Relaxed structures from a DFT study of Nb at the Σ11 (332)[1-10] symmetric tilt grain boundary in bcc Mo

They can include metastable forms and reference structures, such as a clean host or a free molecule. Learned potentials proposed many of the starting structures, and made any amorphous part.

A periodic cell (Mo151Nb), relaxed in r2SCAN with the first 24 atoms held:
152
Lattice="8.9117 5.225 0 -8.9117 5.225 0 0 0 25.9668" pbc="T T T"
Mo 0 1.098 0.653
Mo -4.456 6.323 0.653
Mo 0 6.323 0.653
Mo 4.456 6.323 0.653
Mo -6.684 4.911 0.96
Mo -2.228 4.911 0.96
Mo 2.228 4.911 0.96
Mo 6.684 4.911 0.96
Mo -4.456 3.46 1.868
Mo 0 3.46 1.868
Mo 4.456 3.46 1.868
Mo 0 8.685 1.868
Mo 0 0.848 24.099
Mo -4.456 6.073 24.099
Mo 0 6.073 24.099
Mo 4.456 6.073 24.099
Mo -2.228 2.299 25.007
Mo 2.228 2.299 25.007
Mo -2.228 7.524 25.007
Mo 2.228 7.524 25.007
Mo -4.456 3.711 25.314
Mo 0 3.711 25.314
Mo 4.456 3.711 25.314
Mo 0 8.936 25.314
Mo -2.228 2.033 2.453
Mo 2.227 2.033 2.451
Mo -2.228 7.257 2.451
Mo 2.228 7.258 2.453
Mo 0.001 0.59 3.147
Mo -4.455 5.814 3.147
Mo 0 5.815 3.147
Mo 4.456 5.815 3.146
Mo -6.684 4.408 3.781
Mo -2.227 4.408 3.781
Mo 2.228 4.407 3.782
Mo 6.684 4.407 3.782
Mo -4.455 2.976 4.491
Mo 0.001 2.976 4.49
Mo 4.457 2.977 4.489
Mo 0 8.201 4.49
Mo -2.226 1.555 5.137
Mo 2.232 1.556 5.139
Mo -2.226 6.78 5.138
Mo 2.231 6.78 5.137
Mo 0.002 0.127 5.816
Mo -4.454 5.351 5.816
Mo 0.002 5.351 5.815
Mo 4.457 5.351 5.816
Mo -6.681 3.928 6.486
Mo -2.224 3.928 6.487
Mo 2.233 3.927 6.486
Mo 6.686 3.926 6.487
Mo 0.004 2.502 7.159
Mo -4.451 7.727 7.164
Mo 0.005 7.727 7.158
Mo 4.461 7.728 7.161
Mo -6.681 6.299 7.835
Mo -2.223 6.298 7.834
Mo 2.234 6.303 7.835
Mo 6.685 6.302 7.835
Mo -4.45 4.877 8.483
Mo 0.008 4.876 8.483
Mo 4.462 4.878 8.486
Mo 0.005 10.101 8.483
Mo -2.218 3.447 9.192
Mo 2.233 3.451 9.188
Mo -2.22 8.676 9.188
Mo 2.23 8.673 9.191
Mo 0.001 2.034 9.826
Mo -4.45 7.268 9.821
Mo 0.01 7.259 9.826
Mo 4.462 7.272 9.834
Mo -6.682 5.819 10.515
Mo -2.215 5.819 10.515
Mo 2.234 5.828 10.521
Mo 6.692 5.828 10.52
Mo -4.449 4.386 11.107
Mo 0.01 4.394 11.115
Mo 4.464 4.406 11.123
Mo 0.005 9.619 11.115
Mo -2.22 2.942 12.016
Mo 2.196 2.982 11.971
Mo -2.188 8.207 11.971
Mo 2.228 8.166 12.014
Mo 0.004 1.524 12.332
Mo 0.007 6.749 12.332
Mo 4.462 6.749 12.332
Nb -4.45 6.755 12.368
Mo -4.458 4.102 13.642
Mo -0.003 4.117 13.637
Mo 4.453 4.12 13.644
Mo -0.001 9.341 13.637
Mo -6.7 5.512 13.945
Mo -2.212 5.513 13.946
Mo 2.232 5.525 13.929
Mo 6.679 5.525 13.93
Mo -0.006 1.748 14.86
Mo -4.459 6.967 14.921
Mo 0.001 6.973 14.861
Mo 4.453 6.978 14.861
Mo -2.227 3.175 15.446
Mo 2.223 3.178 15.434
Mo -2.227 8.403 15.434
Mo 2.224 8.4 15.445
Mo -4.457 4.619 16.143
Mo 0.003 4.625 16.135
Mo 4.455 4.63 16.139
Mo -0.005 9.85 16.135
Mo -6.695 6.032 16.778
Mo -2.223 6.032 16.778
Mo 2.226 6.036 16.772
Mo 6.68 6.036 16.772
Mo 0 2.243 17.481
Mo -4.456 7.467 17.483
Mo -0.001 7.468 17.481
Mo 4.455 7.467 17.483
Mo -2.228 3.666 18.131
Mo 2.225 3.665 18.129
Mo -2.23 8.89 18.128
Mo 2.225 8.891 18.131
Mo -4.457 5.095 18.808
Mo 0 5.096 18.807
Mo 4.455 5.095 18.805
Mo -0.003 10.321 18.807
Mo -6.685 6.524 19.48
Mo -2.23 6.524 19.48
Mo 2.226 6.522 19.479
Mo 6.683 6.522 19.479
Mo -4.457 2.725 20.152
Mo -0.001 2.725 20.152
Mo 4.454 2.725 20.157
Mo -0.001 7.95 20.152
Mo -6.685 4.154 20.828
Mo -2.228 4.154 20.828
Mo 2.227 4.155 20.828
Mo 6.683 4.155 20.828
Mo -0.002 0.354 21.476
Mo -4.458 5.579 21.477
Mo -0.002 5.58 21.477
Mo 4.454 5.58 21.478
Mo -2.228 1.786 22.184
Mo 2.227 1.786 22.186
Mo -2.227 7.011 22.186
Mo 2.228 7.011 22.184
Mo -4.457 3.196 22.82
Mo -0.001 3.196 22.82
Mo 4.455 3.196 22.819
Mo -0.002 8.421 22.82
Mo -6.685 4.642 23.514
Mo -2.229 4.642 23.514
Mo 2.227 4.642 23.515
Mo 6.683 4.642 23.515

A slab (Mo151Nb), relaxed in r2SCAN with the first 24 atoms held:
152
Lattice="8.9117 5.225 0 -8.9117 5.225 0 0 0 37.54" pbc="T T F"
Mo -0.002 0.821 16.909
Mo -4.458 6.046 16.909
Mo -0.002 6.046 16.909
Mo 4.454 6.046 16.909
Mo -2.23 2.281 17.808
Mo 2.226 2.281 17.808
Mo -2.23 7.506 17.808
Mo 2.226 7.506 17.808
Mo -4.458 3.699 18.123
Mo -0.002 3.699 18.123
Mo 4.454 3.699 18.123
Mo -0.002 8.924 18.123
Mo -0.002 1.111 19.419
Mo -4.458 6.336 19.419
Mo -0.002 6.336 19.419
Mo 4.454 6.336 19.419
Mo -6.686 4.928 19.713
Mo -2.23 4.928 19.713
Mo 2.226 4.928 19.713
Mo 6.682 4.928 19.713
Mo -4.458 3.476 20.641
Mo -0.002 3.476 20.641
Mo 4.454 3.476 20.641
Mo -0.002 8.701 20.641
Mo -4.458 4.198 6.486
Mo -0.003 4.198 6.486
Mo 4.453 4.198 6.486
Mo -0.003 9.423 6.486
Mo -6.687 5.539 7.046
Mo -2.231 5.539 7.046
Mo 2.225 5.539 7.046
Mo 6.681 5.539 7.046
Mo -0.002 1.806 7.62
Mo -4.458 7.031 7.62
Mo -0.002 7.031 7.62
Mo 4.454 7.031 7.62
Mo -2.228 3.153 8.18
Mo 2.228 3.153 8.18
Mo -2.228 8.378 8.18
Mo 2.228 8.378 8.179
Mo -4.457 4.621 8.91
Mo -0.001 4.62 8.909
Mo 4.455 4.621 8.91
Mo -0.001 9.845 8.909
Mo -6.685 6.009 9.569
Mo -2.229 6.009 9.569
Mo 2.226 6.009 9.569
Mo 6.682 6.009 9.569
Mo 0 2.243 10.251
Mo -4.456 7.468 10.251
Mo 0 7.468 10.251
Mo 4.455 7.468 10.251
Mo -2.231 3.653 10.927
Mo 2.225 3.653 10.927
Mo -2.231 8.878 10.927
Mo 2.225 8.878 10.927
Mo -4.457 5.083 11.63
Mo -0.001 5.083 11.63
Mo 4.455 5.083 11.63
Mo -0.001 10.308 11.63
Mo -6.686 6.515 12.287
Mo -2.231 6.515 12.287
Mo 2.225 6.515 12.287
Mo 6.681 6.515 12.287
Mo -4.459 2.719 12.956
Mo -0.003 2.719 12.956
Mo 4.453 2.719 12.956
Mo -0.003 7.944 12.956
Mo -6.686 4.138 13.64
Mo -2.23 4.138 13.64
Mo 2.226 4.138 13.64
Mo 6.682 4.138 13.64
Mo -0.003 0.335 14.275
Mo -4.459 5.56 14.276
Mo -0.003 5.56 14.275
Mo 4.453 5.56 14.276
Mo -2.23 1.765 14.979
Mo 2.225 1.765 14.979
Mo -2.23 6.99 14.979
Mo 2.225 6.99 14.979
Mo -4.459 3.173 15.62
Mo -0.003 3.173 15.62
Mo 4.453 3.173 15.62
Mo -0.003 8.398 15.62
Mo -6.687 4.621 16.31
Mo -2.231 4.621 16.31
Mo 2.225 4.621 16.31
Mo 6.681 4.621 16.31
Mo -2.231 2.046 21.228
Mo 2.224 2.046 21.226
Mo -2.23 7.271 21.226
Mo 2.225 7.271 21.228
Mo -0.002 0.598 21.921
Mo -4.459 5.823 21.921
Mo -0.004 5.823 21.921
Mo 4.453 5.823 21.92
Mo -6.686 4.416 22.561
Mo -2.23 4.416 22.561
Mo 2.226 4.416 22.561
Mo 6.681 4.416 22.561
Mo -4.459 2.985 23.266
Mo -0.003 2.985 23.264
Mo 4.453 2.986 23.263
Mo -0.003 8.21 23.264
Mo -2.23 1.564 23.898
Mo 2.229 1.565 23.902
Mo -2.233 6.79 23.902
Mo 2.226 6.789 23.898
Mo -0.003 0.145 24.583
Mo -4.459 5.37 24.585
Mo -0.002 5.37 24.584
Mo 4.453 5.367 24.587
Mo -6.687 3.941 25.252
Mo -2.229 3.941 25.253
Mo 2.226 3.939 25.253
Mo 6.68 3.939 25.254
Mo 0 2.508 25.909
Mo -4.457 7.732 25.926
Mo -0.002 7.733 25.909
Mo 4.455 7.734 25.911
Mo -6.688 6.303 26.613
Mo -2.228 6.303 26.612
Mo 2.227 6.306 26.613
Mo 6.68 6.306 26.612
Mo -4.456 4.895 27.282
Mo 0.002 4.892 27.288
Mo 4.456 4.893 27.287
Mo -0.002 10.117 27.288
Mo -2.223 3.434 27.969
Mo 2.227 3.437 27.971
Mo -2.23 8.662 27.971
Mo 2.221 8.659 27.968
Mo -0.002 2.041 28.629
Mo -4.456 7.271 28.625
Mo 0.001 7.266 28.629
Mo 4.455 7.275 28.632
Mo -6.675 5.814 29.359
Mo -2.238 5.814 29.358
Mo 2.231 5.816 29.358
Mo 6.681 5.816 29.356
Mo -4.458 4.438 29.899
Mo 4.455 4.444 29.923
Mo 0.004 4.455 29.918
Mo -0.007 9.68 29.917
Mo -2.222 2.967 30.498
Mo 2.208 2.983 30.493
Mo -2.212 8.21 30.494
Mo 2.217 8.192 30.498
Mo -0.009 1.617 31.051
Mo 0.003 6.842 31.052
Mo 4.454 6.849 31.052
Nb -4.457 6.816 31.154

A slab (Mo151Nb), relaxed in r2SCAN with the first 24 atoms held:
152
Lattice="8.9117 5.225 0 -8.9117 5.225 0 0 0 37.54" pbc="T T F"
Mo -0.002 0.821 16.909
Mo -4.458 6.046 16.909
Mo -0.002 6.046 16.909
Mo 4.454 6.046 16.909
Mo -2.23 2.281 17.808
Mo 2.226 2.281 17.808
Mo -2.23 7.506 17.808
Mo 2.226 7.506 17.808
Mo -4.458 3.699 18.123
Mo -0.002 3.699 18.123
Mo 4.454 3.699 18.123
Mo -0.002 8.924 18.123
Mo -0.002 1.111 19.419
Mo -4.458 6.336 19.419
Mo -0.002 6.336 19.419
Mo 4.454 6.336 19.419
Mo -6.686 4.928 19.713
Mo -2.23 4.928 19.713
Mo 2.226 4.928 19.713
Mo 6.682 4.928 19.713
Mo -4.458 3.476 20.641
Mo -0.002 3.476 20.641
Mo 4.454 3.476 20.641
Mo -0.002 8.701 20.641
Mo -4.458 4.199 6.487
Mo -0.002 4.199 6.487
Mo 4.453 4.199 6.487
Mo -0.002 9.424 6.487
Mo -6.687 5.54 7.046
Mo -2.231 5.54 7.046
Mo 2.225 5.54 7.046
Mo 6.681 5.54 7.046
Mo -0.002 1.807 7.62
Mo -4.458 7.032 7.62
Mo -0.002 7.032 7.62
Mo 4.454 7.032 7.62
Mo -2.228 3.154 8.18
Mo 2.228 3.154 8.18
Mo -2.228 8.379 8.18
Mo 2.228 8.379 8.18
Mo -4.457 4.621 8.91
Mo -0.001 4.621 8.91
Mo 4.455 4.621 8.91
Mo -0.001 9.846 8.91
Mo -6.685 6.01 9.569
Mo -2.229 6.01 9.569
Mo 2.226 6.01 9.569
Mo 6.682 6.01 9.569
Mo 0 2.243 10.251
Mo -4.456 7.468 10.251
Mo 0 7.468 10.251
Mo 4.455 7.468 10.251
Mo -2.231 3.654 10.927
Mo 2.225 3.654 10.927
Mo -2.231 8.879 10.927
Mo 2.225 8.879 10.927
Mo -4.457 5.083 11.63
Mo -0.001 5.083 11.63
Mo 4.455 5.083 11.63
Mo -0.001 10.308 11.63
Mo -6.686 6.515 12.287
Mo -2.231 6.515 12.287
Mo 2.225 6.515 12.287
Mo 6.681 6.515 12.287
Mo -4.459 2.719 12.956
Mo -0.003 2.719 12.956
Mo 4.453 2.719 12.956
Mo -0.003 7.944 12.956
Mo -6.686 4.138 13.64
Mo -2.23 4.138 13.64
Mo 2.226 4.138 13.64
Mo 6.682 4.138 13.64
Mo -0.003 0.335 14.276
Mo -4.459 5.56 14.276
Mo -0.003 5.56 14.276
Mo 4.453 5.56 14.276
Mo -2.23 1.765 14.979
Mo 2.226 1.765 14.979
Mo -2.23 6.99 14.979
Mo 2.226 6.99 14.979
Mo -4.459 3.173 15.62
Mo -0.003 3.173 15.62
Mo 4.453 3.173 15.619
Mo -0.003 8.398 15.619
Mo -6.687 4.621 16.31
Mo -2.231 4.621 16.31
Mo 2.225 4.621 16.31
Mo 6.681 4.621 16.31
Mo -2.231 2.046 21.226
Mo 2.225 2.046 21.228
Mo -2.231 7.27 21.228
Mo 2.225 7.271 21.228
Mo -0.004 0.599 21.921
Mo -4.459 5.823 21.921
Mo -0.004 5.823 21.921
Mo 4.453 5.823 21.921
Mo -6.686 4.416 22.56
Mo -2.23 4.416 22.561
Mo 2.225 4.416 22.56
Mo 6.681 4.416 22.558
Mo -4.458 2.985 23.265
Mo -0.004 2.985 23.265
Mo 4.453 2.986 23.267
Mo -0.004 8.211 23.267
Mo -2.231 1.563 23.899
Mo 2.226 1.565 23.899
Mo -2.231 6.79 23.901
Mo 2.226 6.79 23.899
Mo -0.003 0.142 24.583
Mo -4.458 5.37 24.584
Mo -0.004 5.371 24.584
Mo 4.453 5.367 24.583
Mo -6.687 3.94 25.251
Mo -2.231 3.941 25.255
Mo 2.225 3.94 25.252
Mo 6.681 3.937 25.26
Mo -0.003 2.51 25.91
Mo -4.458 7.733 25.913
Mo -0.001 7.732 25.912
Mo 4.456 7.735 25.911
Mo -6.687 6.303 26.613
Mo -2.231 6.307 26.616
Mo 2.225 6.303 26.612
Mo 6.681 6.305 26.608
Mo -4.459 4.893 27.285
Mo 0.001 4.893 27.285
Mo 4.456 4.892 27.283
Mo -0.002 10.117 27.283
Mo -2.23 3.445 27.973
Mo 2.226 3.432 27.967
Mo -2.229 8.663 27.975
Mo 2.226 8.656 27.967
Mo -0.005 2.045 28.628
Mo -4.445 7.272 28.642
Mo -0.013 7.272 28.641
Mo 4.458 7.271 28.628
Mo -6.694 5.808 29.35
Mo 2.238 5.808 29.349
Mo 6.683 5.819 29.345
Mo -2.229 5.805 29.36
Mo -4.463 4.45 29.914
Mo 0.002 4.45 29.914
Mo 4.447 4.453 29.91
Mo 0.004 9.679 29.91
Mo -2.232 2.964 30.501
Mo 2.213 2.966 30.494
Mo 2.235 8.191 30.494
Nb -2.231 8.227 30.62
Mo -0.014 1.62 31.053
Mo -4.526 6.803 31.057
Mo 0.063 6.803 31.057
Mo 4.463 6.844 31.053

A slab (Mo151Nb), relaxed in r2SCAN with the first 24 atoms held:
152
Lattice="8.9117 5.225 0 -8.9117 5.225 0 0 0 37.54" pbc="T T F"
Mo -0.002 0.821 16.909
Mo -4.458 6.046 16.909
Mo -0.002 6.046 16.909
Mo 4.454 6.046 16.909
Mo -2.23 2.281 17.808
Mo 2.226 2.281 17.808
Mo -2.23 7.506 17.808
Mo 2.226 7.506 17.808
Mo -4.458 3.699 18.123
Mo -0.002 3.699 18.123
Mo 4.454 3.699 18.123
Mo -0.002 8.924 18.123
Mo -0.002 1.111 19.419
Mo -4.458 6.336 19.419
Mo -0.002 6.336 19.419
Mo 4.454 6.336 19.419
Mo -6.686 4.928 19.713
Mo -2.23 4.928 19.713
Mo 2.226 4.928 19.713
Mo 6.682 4.928 19.713
Mo -4.458 3.476 20.641
Mo -0.002 3.476 20.641
Mo 4.454 3.476 20.641
Mo -0.002 8.701 20.641
Mo -4.458 4.198 6.487
Mo -0.002 4.198 6.487
Mo 4.454 4.198 6.487
Mo -0.002 9.423 6.487
Mo -6.687 5.54 7.046
Mo -2.231 5.54 7.046
Mo 2.225 5.54 7.046
Mo 6.681 5.54 7.046
Mo -0.002 1.806 7.62
Mo -4.458 7.031 7.62
Mo -0.002 7.031 7.62
Mo 4.454 7.031 7.62
Mo -2.228 3.154 8.18
Mo 2.228 3.154 8.18
Mo -2.228 8.379 8.18
Mo 2.228 8.379 8.18
Mo -4.457 4.621 8.91
Mo -0.001 4.621 8.91
Mo 4.455 4.621 8.91
Mo -0.001 9.846 8.91
Mo -6.685 6.009 9.569
Mo -2.229 6.01 9.569
Mo 2.227 6.009 9.569
Mo 6.682 6.01 9.569
Mo 0 2.243 10.252
Mo -4.456 7.468 10.252
Mo 0 7.468 10.252
Mo 4.456 7.468 10.252
Mo -2.231 3.653 10.927
Mo 2.225 3.654 10.927
Mo -2.231 8.878 10.927
Mo 2.225 8.878 10.927
Mo -4.457 5.083 11.63
Mo -0.001 5.083 11.63
Mo 4.455 5.083 11.63
Mo -0.001 10.308 11.63
Mo -6.686 6.515 12.287
Mo -2.23 6.515 12.287
Mo 2.225 6.515 12.287
Mo 6.681 6.515 12.287
Mo -4.459 2.719 12.956
Mo -0.003 2.719 12.956
Mo 4.453 2.719 12.956
Mo -0.003 7.944 12.956
Mo -6.686 4.138 13.64
Mo -2.23 4.138 13.64
Mo 2.226 4.138 13.64
Mo 6.682 4.138 13.64
Mo -0.003 0.335 14.276
Mo -4.459 5.56 14.276
Mo -0.003 5.56 14.276
Mo 4.453 5.56 14.276
Mo -2.23 1.765 14.979
Mo 2.225 1.765 14.979
Mo -2.23 6.99 14.979
Mo 2.225 6.99 14.979
Mo -4.459 3.173 15.62
Mo -0.003 3.173 15.62
Mo 4.453 3.173 15.62
Mo -0.003 8.398 15.62
Mo -6.687 4.621 16.31
Mo -2.231 4.621 16.31
Mo 2.225 4.621 16.31
Mo 6.681 4.621 16.31
Mo -2.231 2.045 21.228
Mo 2.225 2.046 21.227
Mo -2.231 7.271 21.227
Mo 2.225 7.27 21.228
Mo -0.003 0.598 21.92
Mo -4.459 5.823 21.921
Mo -0.003 5.823 21.92
Mo 4.453 5.823 21.92
Mo -6.686 4.416 22.56
Mo -2.231 4.416 22.56
Mo 2.226 4.416 22.562
Mo 6.68 4.416 22.562
Mo -4.459 2.984 23.266
Mo -0.002 2.985 23.265
Mo 4.453 2.986 23.267
Mo -0.004 8.21 23.265
Mo -2.231 1.563 23.899
Mo 2.226 1.565 23.898
Mo -2.23 6.79 23.898
Mo 2.226 6.787 23.9
Mo -0.003 0.144 24.584
Mo -4.459 5.369 24.583
Mo -0.003 5.369 24.584
Mo 4.453 5.367 24.591
Mo -6.686 3.941 25.251
Mo -2.231 3.941 25.251
Mo 2.225 3.939 25.255
Mo 6.681 3.939 25.255
Mo -0.002 2.506 25.91
Mo -4.457 7.733 25.913
Mo -0.001 7.732 25.91
Mo 4.455 7.732 25.912
Mo -6.687 6.307 26.611
Mo -2.23 6.306 26.611
Mo 2.227 6.305 26.61
Mo 6.68 6.305 26.611
Mo -4.456 4.896 27.284
Mo 0 4.889 27.284
Mo 4.455 4.89 27.294
Mo -0.002 10.114 27.284
Mo -2.228 3.438 27.965
Mo 2.229 3.437 27.975
Mo -2.232 8.661 27.975
Mo 2.225 8.664 27.965
Mo -0.007 2.04 28.625
Mo -4.457 7.267 28.639
Mo 0.005 7.264 28.625
Mo 4.455 7.272 28.639
Mo -6.693 5.803 29.348
Mo -2.22 5.803 29.348
Mo 2.219 5.818 29.347
Mo 6.691 5.817 29.349
Mo -4.458 4.467 29.912
Mo -0.003 4.452 29.918
Mo -0.001 9.676 29.919
Nb 4.454 4.441 30.005
Mo 2.19 2.925 30.505
Mo -2.222 2.976 30.489
Mo -2.195 8.15 30.505
Mo 2.216 8.201 30.489
Mo 0.003 1.615 31.06
Mo -4.459 6.801 31.066
Mo -0.009 6.839 31.06
Mo 4.453 6.952 31.076
